Relaxed surfaces of B3AsO6 (P212121)

Miller indices refer to the conventional cell with roughly a = 6.9 Å, b = 7.6 Å, c = 9.8 Å. A slab's termination, or an adsorbate's site, needn't be the most stable one. Unless it was free, the lattice is the bulk crystal's, which may come from another functional.

A (001) slab (8 As, 24 B and 48 O atoms), relaxed in r2SCAN+rVV10 with the first 52 atoms held:
80
Lattice="6.8556 0 0 0 7.6432 0 0 0 34.405" pbc="T T F"
O 4.475 3.44 11.264
O 4.699 7.041 11.61
B 4.409 0.745 11.69
O 0.536 7.421 11.848
O 1.702 5.363 12.055
B 5.319 2.868 12.194
B 1.537 6.689 12.394
O 5.153 1.542 12.533
O 6.319 3.599 12.74
B 2.447 4.566 12.898
O 2.157 3.219 12.978
O 2.38 7.262 13.324
O 3.428 5.125 13.672
As 0.658 2.864 13.883
B 3.367 6.478 13.899
O 0.834 4.435 14.744
O 4.262 7.03 14.753
As 4.086 0.958 15.614
B 6.795 4.987 15.598
O 0 6.34 15.824
O 5.808 4.203 16.173
O 5.585 0.602 16.518
B 5.875 6.898 16.599
O 2.892 0.222 16.757
O 1.726 2.28 16.963
B 4.965 4.776 17.102
B 1.891 0.954 17.303
O 5.13 6.102 17.442
O 3.964 4.044 17.648
B 0.981 3.077 17.806
O 1.271 4.424 17.887
O 1.048 0.381 18.232
O 0 2.518 18.581
B 0.06 1.165 18.807
As 2.77 4.779 18.791
O 6.022 0.613 19.661
O 2.594 3.208 19.652
B 3.488 2.656 20.506
As 6.197 6.685 20.522
O 3.428 1.303 20.733
O 4.475 3.44 21.081
O 4.699 7.041 21.427
B 4.409 0.745 21.507
O 0.536 7.421 21.665
O 1.702 5.363 21.872
B 5.319 2.868 22.011
B 1.537 6.689 22.211
O 5.153 1.542 22.35
O 6.319 3.599 22.557
B 2.447 4.566 22.715
O 2.157 3.219 22.795
O 2.38 7.262 23.141
O 3.134 2.176 7.753
O 3.206 7.387 7.805
B 2.554 0.953 7.958
O 3.146 4.974 7.991
B 2.597 6.208 8.199
As 2.05 3.541 8.332
O 1.217 0.956 8.351
O 1.351 6.285 8.823
B 0.652 7.479 8.895
O 6.308 7.537 9.532
O 2.47 3.33 10.03
B 3.455 2.689 10.708
O 3.472 1.313 10.858
As 6.192 6.377 10.915
As 0.664 2.555 23.49
O 3.383 5.134 23.547
B 3.4 6.511 23.697
O 4.385 7.152 24.375
O 0.548 3.715 24.873
B 6.204 3.657 25.51
O 5.504 2.463 25.582
O 5.638 4.778 26.054
As 4.806 7.362 26.073
B 4.259 2.386 26.206
O 3.709 1.152 26.414
B 4.302 4.774 26.447
O 3.65 3.566 26.6
O 3.722 5.998 26.652

A (010) slab (8 As, 24 B and 48 O atoms), relaxed in r2SCAN+rVV10 with the first 36 atoms held:
80
Lattice="6.8556 0 0 0 9.8167 0 0 0 28.7214" pbc="T T F"
O 5.585 8.047 11.142
O 6.022 4.904 11.152
B 4.409 3.058 11.284
B 1.891 7.262 11.493
As 4.086 8.951 11.497
B 0.06 5.758 11.704
O 3.428 3.832 11.842
O 5.153 2.215 12.081
O 1.726 7.602 12.819
O 0 5.984 13.057
B 3.488 4.059 13.195
As 0.658 0.866 13.403
B 5.319 2.554 13.407
B 0.981 6.759 13.616
O 2.594 4.913 13.747
O 2.157 1.77 13.758
O 4.475 3.484 13.979
O 6.319 2.008 14.138
O 3.964 6.917 14.583
O 5.808 8.393 14.742
O 0.834 0.005 14.974
O 1.271 6.678 14.963
B 2.447 1.85 15.105
As 2.77 5.774 15.319
B 4.965 7.463 15.315
B 6.795 8.967 15.526
O 3.428 1.076 15.664
O 1.702 2.693 15.902
O 5.13 7.123 16.641
O 0 8.741 16.879
B 3.367 0.85 17.017
B 1.537 2.354 17.228
As 6.197 4.043 17.224
B 5.875 7.966 17.438
O 4.699 3.138 17.58
O 4.262 9.812 17.569
O 5.646 7.985 7.019
O 0.665 9.442 7.032
O 3.672 6.66 7.16
O 1.084 6.292 7.737
B 4.784 7.202 7.725
B 6.655 8.623 7.684
B 1.39 0.477 7.806
O 2.685 0.181 8.16
As 2.53 5.762 8.223
O 0.791 1.606 8.333
O 4.985 7.001 9.089
O 6.725 8.6 9.083
B 3.08 0.564 9.413
B 1.218 2.041 9.566
As 6.144 4.089 9.553
B 5.79 7.881 9.77
O 4.693 3.134 9.938
O 4.211 0.034 9.957
O 2.304 1.425 10.165
O 0.598 3.041 10.228
O 2.866 7.827 10.746
O 1.057 6.324 10.928
O 2.371 1.416 17.793
O 0.562 2.918 17.975
O 2.83 7.949 18.494
O 1.124 6.334 18.557
O 6.072 4.942 18.765
O 5.59 8.042 18.784
B 4.494 2.973 18.951
B 2.21 6.949 19.155
As 4.139 8.997 19.168
B 0.348 5.473 19.308
O 5.299 2.093 19.632
O 3.558 3.691 19.638
O 2.637 6.514 20.389
As 0.898 0.853 20.498
O 0.742 5.09 20.561
B 2.038 5.386 20.916
O 2.344 1.383 20.984
B 5.499 2.294 20.997
B 3.628 3.715 21.038
O 6.612 1.752 21.561
O 4.638 3.077 21.703
O 2.763 4.533 21.689

A (100) slab (8 As, 24 B and 48 O atoms), relaxed in r2SCAN+rVV10 with the first 32 atoms held:
80
Lattice="7.6432 0 0 0 9.8167 0 0 0 27.5911" pbc="T T F"
O 4.435 9.812 11.202
B 3.077 3.058 11.349
O 0.381 3.484 11.415
O 4.424 3.138 11.639
B 6.689 7.463 11.905
O 2.28 2.215 12.093
O 5.363 7.123 12.07
B 0.954 2.554 12.259
O 3.219 8.047 12.525
O 7.262 8.393 12.748
B 4.566 7.966 12.815
O 3.208 4.904 12.962
As 4.779 4.043 13.137
O 0.222 2.008 13.259
B 6.478 8.967 13.735
O 1.303 5.984 13.796
O 5.125 8.741 13.796
B 2.656 5.758 13.856
O 4.044 2.9 14.332
As 0.958 0.866 14.454
O 7.03 0.005 14.629
O 3.44 6.333 14.843
B 0.745 6.759 14.777
O 7.041 6.678 15.067
B 4.776 2.354 15.333
O 6.102 2.693 15.498
O 1.542 7.602 15.521
B 2.868 7.262 15.686
O 0.602 1.77 15.952
O 4.203 1.424 16.176
B 6.898 1.85 16.242
O 0.613 4.913 16.39
O 7.258 0.369 7.041
O 1.84 5.092 7.402
As 0.953 1.089 7.584
O 3.481 3.419 7.925
B 1.208 6.217 7.932
B 3.052 4.726 7.961
O 7.479 6.436 7.964
O 1.991 7.227 8.465
B 4.378 2.667 8.633
O 5.732 2.893 8.55
O 3.804 5.687 8.613
O 0.325 2.134 8.905
B 3.215 6.88 8.971
B 6.622 2.054 9.188
O 3.942 1.596 9.428
As 6.779 5.919 9.529
O 0.685 5.055 9.713
O 3.828 7.697 9.874
O 6.186 1.141 10.113
B 4.843 0.916 10.264
O 2.52 3.881 10.425
B 1.175 4.112 10.51
O 7.39 7.09 10.799
As 2.928 8.838 10.949
As 6.75 5.887 16.643
O 3.568 7.635 16.792
B 4.996 0.797 17.081
O 6.342 1.028 17.166
B 1.021 3.992 17.327
O 2.364 3.768 17.478
O 0.007 7.028 17.717
O 4.507 9.67 17.879
As 2.957 8.806 18.062
O 0.121 3.312 18.163
B 2.801 2.855 18.403
B 7.037 7.846 18.62
O 4.147 2.774 18.686
O 1.911 2.015 19.041
B 0.557 2.241 18.958
O 7.626 9.038 18.978
O 5.813 7.498 19.126
B 6.873 0.183 19.63
O 3.657 8.289 19.627
O 7.302 1.489 19.666
B 5.03 8.508 19.659
As 4.775 3.819 20.007
O 5.662 9.633 20.19
O 3.436 4.54 20.55

A (111) slab (12 As, 36 B and 72 O atoms), relaxed in r2SCAN+rVV10 with the first 43 atoms held:
120
Lattice="10.2673 0 0 4.5775 11.064 0 0 0 27.1549" pbc="T T F"
O 6.987 8.177 11.113
O 12.712 9.696 11.159
O 3.817 4.392 11.468
O 8.727 3.65 11.63
B 2.574 4.805 11.921
O 4.371 1.377 12.047
O 6.346 0.118 12.127
O 2.104 2.144 12.078
As 0.839 0.936 12.44
As 7.382 4.48 12.511
O 10.631 8.676 12.602
B 3.3 1.9 12.721
B 5.338 0.739 12.784
As 11.976 9.874 12.776
O 6.703 10.813 12.858
O 2.388 5.086 13.232
O 9.518 6.685 13.234
O 6.646 3.054 13.294
O 5.274 8.97 13.304
B 10.507 7.623 13.445
B 6.517 9.577 13.381
O 3.925 7.077 13.747
O 8.546 1.73 13.838
B 5.137 7.679 13.771
O 8.434 4.699 13.955
O 7.564 8.981 14.038
O 3.396 2.146 14.074
B 9.442 5.595 14.085
O 5.263 0.668 14.166
O 0.589 1.313 14.192
B 7.455 2.468 14.247
O 6.235 7.026 14.291
As 3.675 5.426 14.444
O 11.384 7.459 14.496
B 9.643 1.679 14.671
B 7.325 7.785 14.66
B 4.273 1.38 14.812
O 10.409 5.358 15.031
B 11.48 6.21 15.071
O 7.216 2.646 15.583
O 2.409 5.823 15.641
O 8.134 7.342 15.687
O 9.506 2.038 15.996
O 3.914 5.04 7.333
O 8.997 3.791 7.5
O 10.863 2.252 7.637
O 6.742 4.714 7.575
As 2.532 5.98 7.601
As 5.363 3.597 7.824
O 6.873 10.932 7.843
B 9.904 3.07 8.211
B 7.904 4.308 8.185
O 7.099 8.525 8.418
O 6.914 2.361 8.455
B 7.375 9.885 8.462
O 10.096 0.042 8.628
O 11.494 5.056 8.601
As 1.246 1.117 8.838
O 3.705 8.859 8.894
O 5.341 0.662 8.959
B 6.663 1.195 8.987
O 3.075 6.597 9.274
B 4.473 9.922 9.259
B 9.742 10.492 9.424
O 2.821 3.604 9.495
O 8.081 4.631 9.544
O 8.437 9.946 9.49
O 7.618 0.415 9.639
O 9.809 3.002 9.617
O 5.188 3.872 9.62
B 3.81 7.653 9.575
B 12.073 4.53 9.713
As 8.153 7.996 9.813
O 10.711 9.641 9.84
B 3.969 3.932 10.177
B 11.901 10.283 10.194
B 8.866 3.773 10.273
O 5.453 9.771 10.253
O 4.775 7.519 10.577
B 5.685 8.499 10.698
O 11.808 4.934 11.017
O 4.2 1.345 16.169
B 8.313 2.601 16.431
O 6.494 9.053 16.584
O 4.457 10.143 17.053
As 4.64 2.699 17.254
As 7.612 7.837 17.301
B 5.787 9.944 17.32
O 6.202 6.74 17.488
O 8.185 3.206 17.632
O 8.074 0.057 17.68
B 13.977 10.918 17.913
As 11.396 9.906 17.969
O 5.721 1.677 18.231
O 3.21 2.574 18.328
O 6.407 10.633 18.332
O 9.766 5.089 18.463
B 6.116 5.874 18.526
O 11.125 6.997 18.697
As 9.438 3.361 18.905
O 4.892 5.367 18.888
O 10.003 0.487 18.977
B 10.855 5.677 18.991
O 12.481 8.917 19.011
B 1.106 0.493 19.068
B 5.28 0.765 19.158
O 7.221 5.509 19.241
B 3.071 1.662 19.34
B 12.229 7.608 19.259
O 10.567 10.677 19.35
O 1.781 1.415 19.785
O 11.708 4.97 19.821
O 4.109 0.94 19.855
B 7.136 4.386 20.042
B 4.812 4.728 20.12
O 13.082 6.89 20.064
O 8.222 3.595 20.21
B 2.62 5.538 20.218
O 5.918 4.101 20.633
O 3.608 4.74 20.743

A (110) slab (8 As, 24 B and 48 O atoms), relaxed in r2SCAN+rVV10 with the first 38 atoms held:
80
Lattice="9.8167 0 0 0 10.2673 0 0 0 25.5508" pbc="T T F"
O 3.832 2.703 10.629
B 8.967 7.694 10.677
B 2.354 10.027 10.729
O 1.424 0.749 10.974
O 7.808 1.54 10.952
B 2.554 5.13 10.992
O 2.008 6.343 11.249
As 8.951 2.885 11.35
B 3.058 2.942 11.733
O 0.005 7.88 11.711
O 2.693 9.15 11.737
O 2.215 4.032 11.755
O 6.678 8.163 12.043
B 0.85 0.825 12.233
O 5.984 5.896 12.37
O 9.812 1.833 12.53
As 0.866 6.593 12.629
O 8.047 3.621 12.703
B 6.759 6.967 12.727
O 3.138 2.133 12.848
B 1.85 9.055 12.824
As 5.774 9.429 12.922
O 4.904 3.921 13.021
O 1.076 10.125 13.181
B 5.758 4.929 13.318
O 1.77 7.858 13.507
O 7.123 1.722 13.796
B 7.966 2.812 13.818
O 7.602 6.871 13.813
O 4.913 8.142 13.84
As 4.043 2.869 14.201
O 6.917 9.679 14.302
B 7.463 0.624 14.558
O 2.9 4.214 14.599
O 6.333 5.005 14.577
B 7.262 5.994 14.822
O 8.741 3.051 14.922
B 4.059 8.328 14.874
O 6.681 3.479 6.919
O 6.243 1.124 7.17
B 6.843 2.261 7.574
As 5.864 4.741 7.824
O 5.054 9.37 7.903
O 7.472 9.45 7.861
B 6.35 0.04 8.09
O 7.621 2.269 8.718
O 4.903 3.533 8.733
O 7.173 7.264 8.66
B 7.796 8.498 8.749
As 3.849 8.665 8.762
O 6.998 4.983 9.24
O 6.322 0.431 9.492
B 7.513 6.212 9.475
O 3.036 10.005 9.534
B 7.237 1.407 9.723
B 4.07 3.749 9.77
O 8.746 8.679 9.751
O 3.473 4.988 9.975
O 8.4 6.429 10.516
O 3.491 9.593 15.035
O 8.382 0.766 15.576
B 8.978 2.005 15.78
B 2.329 4.347 15.828
O 3.838 7.343 15.8
O 7.944 6.017 16.016
O 1.413 5.324 16.059
B 2.605 9.809 16.076
O 2.09 0.772 16.311
O 9.812 2.221 16.818
O 2.712 3.485 16.832
As 8.758 7.357 16.789
B 2.888 7.523 16.802
O 2.265 8.757 16.891
B 1.442 5.714 17.461
O 0.145 6.651 17.648
As 0.955 1.013 17.727
O 2.564 6.572 17.69
B 1.934 3.493 17.977
O 1.335 4.63 18.381
O 1.773 2.275 18.632

A (101) slab (8 As, 24 B and 48 O atoms), relaxed in r2SCAN+rVV10 with the first 36 atoms held:
80
Lattice="7.6432 0 0 0 11.9736 0 0 0 24.5828" pbc="T T F"
O 4.044 0.108 10.176
O 3.208 2.535 10.2
O 5.363 4.866 10.74
B 4.776 11.061 10.684
B 6.689 5.238 10.799
O 4.203 9.816 10.843
As 2.864 6.962 10.93
O 0.602 10.227 10.858
O 6.102 11.245 11.014
B 6.898 10.127 11.142
B 4.987 8.78 11.323
B 2.656 2.724 11.422
O 1.303 2.944 11.502
O 6.34 8.93 11.502
O 3.219 5.362 11.641
O 4.435 7.567 11.567
B 4.566 5.13 11.833
O 7.262 5.518 12.022
O 3.44 2.629 12.561
B 0.745 3.017 12.75
O 7.041 2.785 12.942
O 0.613 0.58 13.016
O 5.125 5.204 13.081
O 2.518 11.19 13.081
B 6.478 5.424 13.161
B 1.165 11.341 13.26
B 3.077 9.994 13.441
O 2.28 8.876 13.569
As 6.685 1.186 13.653
O 4.424 9.894 13.725
O 0.381 10.305 13.74
B 2.868 2.909 13.784
O 1.542 3.282 13.843
B 0.954 9.06 13.899
O 7.03 5.612 14.383
O 0.222 8.039 14.407
O 3.105 2.999 7.225
O 1.22 4.427 7.199
O 2.715 6.3 7.182
B 1.444 5.793 7.256
B 1.768 3.219 7.424
O 0.253 6.49 7.353
O 5.115 6.378 7.649
B 3.598 1.83 7.745
O 2.773 0.731 7.842
O 0.931 2.225 7.893
As 6.573 5.335 7.93
B 3.793 6.428 8.045
B 1.46 0.994 8.178
O 0.571 9.43 8.244
O 4.853 1.822 8.292
B 6.912 9.347 8.305
O 5.7 9.333 8.469
O 0.716 0.048 8.828
O 3.526 6.649 9.359
As 1.544 10.518 9.366
O 7.31 5.54 9.632
As 4.84 1.739 10.061
As 1.018 6.408 14.522
O 3.489 2.607 14.951
O 7.348 1.498 15.224
As 5.366 9.603 15.216
O 4.538 8.1 15.755
O 1.879 10.788 16.114
O 1.032 6.325 16.291
O 4.392 10.691 16.339
B 3.09 10.774 16.278
B 5.281 7.153 16.405
B 7.615 1.719 16.537
As 2.751 2.813 16.653
O 4.753 5.922 16.69
O 6.594 7.417 16.741
B 7.42 6.317 16.838
O 1.294 1.769 16.934
O 4.075 1.657 17.23
B 5.589 4.929 17.159
B 5.265 2.354 17.327
O 6.537 1.848 17.4
O 5.042 3.72 17.384
O 6.927 5.148 17.358

A (021) slab (12 As, 36 B and 72 O atoms), relaxed in r2SCAN+rVV10 with the first 44 atoms held:
120
Lattice="6.8556 0 0 0 21.0687 0 0 0 24.5183" pbc="T T F"
O 3.428 6.817 10.303
B 5.875 0.778 10.456
B 2.447 15.302 10.501
O 0 9.263 10.654
B 0.981 10.187 10.894
O 1.702 16.376 10.938
O 0.834 13.534 11.048
O 5.153 5.396 11.112
O 3.428 14.783 11.303
O 2.892 0.982 11.414
O 5.808 12.118 11.35
B 3.488 7.519 11.481
O 5.585 1.342 11.682
As 4.086 2.313 11.685
O 2.594 8.515 11.686
O 3.964 10.685 11.738
As 6.197 18.113 11.681
B 6.795 12.938 11.873
O 1.048 20.733 12.098
B 5.319 6.193 12.224
O 1.271 10.601 12.178
B 4.965 11.459 12.222
B 1.891 0.739 12.294
B 1.537 16.541 12.297
O 4.699 17.4 12.34
O 4.475 7.268 12.421
B 3.367 15.062 12.646
As 0.658 4.618 12.833
O 2.157 5.59 12.836
As 2.77 9.887 12.838
O 0.536 17.315 12.78
O 6.022 19.485 12.832
B 0.06 20.482 13.037
O 6.319 5.95 13.104
O 0 13.218 13.216
O 2.38 15.882 13.168
O 1.726 1.536 13.407
O 4.262 14.466 13.47
O 5.13 11.624 13.58
B 4.409 17.813 13.624
O 3.428 18.738 13.864
B 5.875 12.699 14.017
B 2.447 6.154 14.062
O 0 0.115 14.216
O 0.691 1.438 7.316
B 1.444 2.495 7.724
O 5.73 0.034 7.796
O 0.851 3.728 7.862
O 2.742 2.316 8.126
As 6.159 6.289 8.122
O 3.159 9.77 8.121
O 4.659 15.562 8.051
B 6.692 0.901 8.22
O 3.01 17.233 8.238
O 3.82 19.805 8.266
O 5.693 10.616 8.361
As 4.195 11.228 8.434
B 3.423 15.95 8.468
O 1.077 8.72 8.579
B 5.599 14.78 8.621
O 6.007 18.084 8.563
B 0.273 18.569 8.641
B 4.895 20.518 8.71
O 4.715 5.48 8.78
B 1.999 9.696 8.82
O 0.078 15.122 8.76
O 1.388 19.219 8.792
B 1.262 4.511 8.92
O 5.464 13.477 9.091
B 3.114 3.032 9.233
O 0.598 5.643 9.228
O 5.901 7.675 9.215
As 0.445 13.382 9.197
O 2.627 15.048 9.164
As 3.047 18.634 9.324
B 0.012 8.601 9.446
O 6.793 1.28 9.564
O 2.339 4.086 9.686
O 4.211 2.632 9.933
O 1.776 10.61 9.852
B 4.397 5.883 10.06
O 5.117 20.75 10.061
B 0.969 1.049 14.459
O 1.689 7.251 14.457
O 0.783 4.3 14.586
O 5.204 17.39 14.666
O 5.767 2.845 14.833
O 3.365 5.652 14.954
B 3.439 19.4 15.072
As 6.475 9.367 15.195
O 4.026 1.289 15.291
B 6.542 3.9 15.286
As 3.873 14.618 15.321
O 2.473 20.326 15.303
O 6.054 12.952 15.354
O 2.036 14.523 15.427
B 4.69 2.421 15.599
O 1.287 1.452 15.738
O 4.816 8.782 15.726
B 5.427 18.305 15.698
B 1.467 7.483 15.808
O 3.505 12.879 15.758
B 3.701 9.431 15.877
B 2.171 13.221 15.897
O 4.505 19.281 15.939
O 2.579 9.917 15.956
B 6.85 12.051 16.05
As 0.767 16.773 16.085
O 2.266 17.384 16.157
B 3.264 6.031 16.298
O 0.392 8.196 16.252
O 6.437 10.767 16.28
As 2.732 0.643 16.397
O 6.17 4.615 16.392
O 6.587 18.231 16.397
O 1.231 12.438 16.467
O 4.278 3.204 16.657
O 2.302 6.898 16.723
B 4.872 4.437 16.794
O 4.119 5.494 17.202

A (102) slab (12 As, 36 B and 72 O atoms), relaxed in r2SCAN+rVV10 with the first 42 atoms held:
120
Lattice="7.6432 0 0 0 16.8631 0 0 0 26.8314" pbc="T T F"
O 7.421 3.591 11.37
O 3.599 4.982 11.471
O 7.03 7.827 11.91
B 2.656 0.516 12.146
O 5.363 2.763 12.217
O 2.28 11.175 12.23
O 1.303 0.697 12.295
B 6.689 3.095 12.396
As 0.958 8.471 12.507
B 3.077 12.271 12.482
O 2.518 13.52 12.541
B 0.954 11.238 12.602
O 0.222 10.107 12.741
O 4.424 12.083 12.716
B 1.165 13.603 12.76
O 0.381 12.465 12.868
O 0.613 14.827 12.934
As 2.864 4.675 13.095
O 3.44 0.048 13.188
O 3.219 2.931 13.232
B 4.566 2.648 13.336
B 0.745 0.35 13.496
O 7.041 0.067 13.599
O 7.262 2.95 13.643
As 6.685 15.186 13.736
O 4.435 5.034 13.897
O 4.203 7.396 13.964
B 4.987 6.258 14.071
O 0.602 7.778 14.115
O 4.044 9.754 14.09
B 4.776 8.623 14.229
O 6.34 6.341 14.291
B 6.898 7.59 14.349
As 4.779 11.39 14.324
B 2.868 16.766 14.435
O 5.125 2.301 14.536
O 1.542 0.235 14.615
O 6.102 8.686 14.601
B 6.478 2.482 14.685
O 3.208 12.034 14.922
O 7.421 14.879 15.361
O 3.599 16.27 15.461
As 0.596 13.714 7.15
As 2.991 9.253 7.282
O 3.211 7.502 7.458
O 6.765 12.813 7.635
O 4.346 12.938 7.85
O 1.336 9.519 7.974
O 0.118 15.232 7.999
O 2.278 16.206 7.965
O 6.559 9.486 8.19
O 1.928 13.063 8.184
B 0.921 16.307 8.192
O 1.339 6.353 8.321
B 5.635 13.185 8.331
B 3.082 0.393 8.367
O 2.536 1.654 8.422
B 2.68 6.652 8.385
B 3.219 13.384 8.545
O 0.382 0.642 8.623
O 4.156 9.648 8.599
O 4.38 0.142 8.711
B 1.191 1.767 8.696
B 0.198 9.194 8.652
B 5.414 9.221 8.945
O 0.715 2.997 9.015
O 7.125 5.246 9.284
B 0.765 5.703 9.385
O 3.476 6.088 9.358
O 5.775 13.832 9.531
As 6.785 3.554 9.692
O 3.421 14.145 9.68
O 0.287 8.595 9.896
B 4.695 14.495 10.057
O 5.555 8.567 10.158
As 4.897 0.375 10.418
O 1.494 5.52 10.534
B 2.871 5.524 10.461
B 6.798 8.305 10.649
O 3.206 0.731 10.926
O 4.933 15.532 10.916
O 7.027 2.267 15.906
O 1.112 4.329 15.916
B 2.976 11.556 16.183
O 5.316 14.341 16.298
As 1.075 2.623 16.413
B 6.692 14.337 16.37
O 1.733 11.294 16.673
B 0.874 5.366 16.774
O 4.108 11.266 16.935
As 2.963 16.307 17.14
O 7.242 5.716 17.152
O 1.954 6.029 17.301
B 4.587 14.158 17.446
O 7.298 13.773 17.474
O 3.303 14.615 17.547
O 4.537 0.001 17.816
B 1.592 10.64 17.887
B 5.012 1.231 18.135
O 0.559 2.856 18.12
O 4.203 2.356 18.208
O 0.334 10.213 18.232
B 4.019 10.667 18.179
B 7.041 6.477 18.286
O 6.358 1.344 18.409
B 6.502 13.209 18.446
B 6.903 2.605 18.465
B 1.813 6.676 18.5
O 5.16 13.508 18.51
B 4.743 3.554 18.639
O 5.75 6.798 18.647
O 2.737 10.375 18.641
O 3.939 4.629 18.832
O 6.099 3.655 18.866
O 5.157 10.342 18.858
O 0.525 6.923 18.982
O 2.943 7.048 19.196
O 7.033 12.359 19.373
As 6.813 10.608 19.55
As 4.417 6.147 19.682

A (102) slab (20 As, 60 B and 120 O atoms), relaxed in r2SCAN+rVV10 with the first 42 atoms held:
200
Lattice="7.6432 0 0 0 16.8631 0 0 0 34.8132" pbc="T T F"
O 7.421 14.879 15.361
O 3.599 16.27 15.461
O 7.03 2.252 15.9
B 2.656 11.805 16.137
O 2.28 5.601 16.221
O 5.363 14.052 16.208
O 1.303 11.986 16.286
B 6.689 14.384 16.387
As 0.958 2.896 16.498
B 3.077 6.697 16.473
O 2.518 7.946 16.532
B 0.954 5.664 16.593
O 0.222 4.533 16.732
O 4.424 6.508 16.707
B 1.165 8.028 16.751
O 0.381 6.891 16.859
O 0.613 9.253 16.925
As 2.864 15.964 17.086
O 3.44 11.336 17.179
O 3.219 14.22 17.223
B 4.566 13.937 17.326
B 0.745 11.639 17.487
O 7.041 11.356 17.59
O 7.262 14.239 17.634
As 6.685 9.611 17.727
O 4.435 16.323 17.888
O 4.203 1.821 17.955
B 4.987 0.684 18.062
O 0.602 2.204 18.106
O 4.044 4.18 18.081
B 4.776 3.048 18.22
O 6.34 0.767 18.281
B 6.898 2.015 18.34
As 4.779 5.816 18.315
B 2.868 11.192 18.426
O 5.125 13.59 18.527
O 6.102 3.112 18.592
O 1.542 11.524 18.606
B 6.478 13.771 18.676
O 3.208 6.46 18.913
O 7.421 9.305 19.352
O 3.599 10.696 19.452
As 3.051 8.888 7.013
O 2.782 7.158 7.188
O 1.399 9.432 7.583
O 6.64 9.135 7.852
As 1.285 12.531 7.894
O 2.924 15.327 8.097
O 2.99 0.83 8.25
O 1.202 5.732 8.159
B 2.413 6.38 8.248
B 0.307 9.031 8.315
O 4.223 9.047 8.363
B 1.586 15.336 8.432
B 3.625 16.482 8.375
O 0.89 14.174 8.502
B 1.67 0.855 8.649
B 5.543 8.859 8.674
O 0.957 16.531 8.727
O 5.193 11.872 8.787
O 2.777 12.013 8.765
O 4.909 16.392 8.848
O 7.612 11.762 8.855
O 1.133 2.063 8.953
O 7.296 4.186 9.029
B 0.793 4.916 9.184
B 3.997 12.47 9.186
O 3.229 6.195 9.339
B 6.419 12.312 9.28
As 7.149 2.502 9.552
O 0.516 8.497 9.573
O 5.801 8.365 9.943
O 4.065 13.537 10.055
O 6.433 13.309 10.217
O 1.528 4.865 10.344
B 2.777 5.446 10.402
B 7.079 8.163 10.374
B 5.281 13.996 10.497
As 5.142 16.808 10.577
O 3.356 0.092 10.831
O 0.059 2.686 11.249
O 5.385 15.164 11.197
O 3.539 5.275 11.513
O 7.333 7.643 11.609
B 2.759 0.118 12.051
O 1.399 0.267 12.128
O 5.494 2.753 12.129
O 2.403 11.093 12.156
B 6.862 2.722 12.307
As 1.173 8.274 12.437
B 3.105 12.242 12.439
O 0.392 9.89 12.543
B 1.067 11.063 12.477
O 2.444 13.44 12.496
O 4.454 12.142 12.719
B 1.084 13.417 12.714
O 0.392 12.227 12.761
O 0.473 14.604 12.904
O 3.317 2.934 13.051
As 2.84 4.651 13.065
B 4.661 2.679 13.225
O 3.53 16.798 13.18
B 0.786 0.121 13.348
O 7.063 16.793 13.451
O 7.383 2.715 13.587
As 6.61 15.08 13.747
O 4.362 5.05 13.921
O 4.199 7.426 13.95
B 4.949 6.265 14.028
O 0.637 7.638 14.012
O 4.095 9.782 14.088
O 6.313 6.313 14.179
B 6.922 7.538 14.211
B 4.82 8.642 14.16
As 4.795 11.436 14.324
O 5.178 2.329 14.448
O 6.175 8.676 14.415
B 2.89 16.701 14.396
O 1.548 0.123 14.496
B 6.536 2.42 14.643
O 3.207 12.034 14.92
O 7.029 13.541 19.894
B 2.714 6.293 20.17
O 5.37 8.59 20.317
O 2.353 0.037 20.398
O 1.356 6.384 20.365
B 6.712 8.874 20.417
As 0.974 14.14 20.489
B 3.1 1.175 20.602
O 2.492 2.399 20.634
B 0.999 0.07 20.654
O 0.273 15.793 20.725
O 4.458 1.075 20.801
B 1.127 2.447 20.785
O 0.377 1.286 20.864
O 0.54 3.663 20.893
As 2.788 10.496 21.066
O 3.562 5.997 21.226
O 3.241 8.782 21.362
B 4.607 8.591 21.466
B 0.839 6.033 21.588
O 7.352 8.778 21.634
As 6.662 4.062 21.748
O 7.139 5.778 21.763
O 4.294 10.972 21.909
B 4.906 12.159 22.099
O 4.214 13.349 22.052
O 0.632 13.433 22.094
O 6.266 12.136 22.317
B 4.889 14.512 22.336
O 4.214 15.686 22.27
As 4.994 0.439 22.376
B 6.927 13.334 22.375
B 3.04 5.991 22.507
O 1.672 5.96 22.684
O 5.221 8.445 22.685
O 6.224 14.483 22.657
B 6.58 8.595 22.762
O 3.511 1.07 23.204
O 7.361 3.438 23.301
O 3.88 6.027 23.564
O 1.563 10.412 23.616
O 7.178 8.62 23.982
As 1.32 8.768 24.236
B 1.459 11.58 24.317
B 3.258 0.55 24.439
B 6.598 3.267 24.411
O 5.35 3.848 24.47
O 2.612 12.267 24.596
O 0.243 12.039 24.759
O 1.98 0.348 24.87
O 4.338 0.216 25.24
As 3.328 6.211 25.261
O 7.051 2.518 25.474
B 2.597 13.264 25.534
B 4.614 3.796 25.63
B 0.176 13.105 25.627
O 3.474 4.527 25.784
O 4.955 6.65 25.86
O 1.087 9.184 25.965
O 6.599 13.563 26.049
O 1.372 13.704 26.027
O 3.79 13.813 25.959
O 4.778 9.044 26.086
B 1.722 16.716 26.139
B 5.492 7.858 26.165
O 4.711 11.402 26.311
B 7.447 9.094 26.438
B 5.408 10.24 26.381
O 0.402 16.528 26.451
B 4.128 16.545 26.498
B 6.234 2.332 26.566
O 6.812 7.882 26.564
O 5.023 2.981 26.654
O 6.745 10.249 26.716
As 5.107 13.045 26.92
O 2.818 16.441 26.961
O 5.22 16.143 27.23
O 6.603 1.555 27.626
As 6.873 16.687 27.801
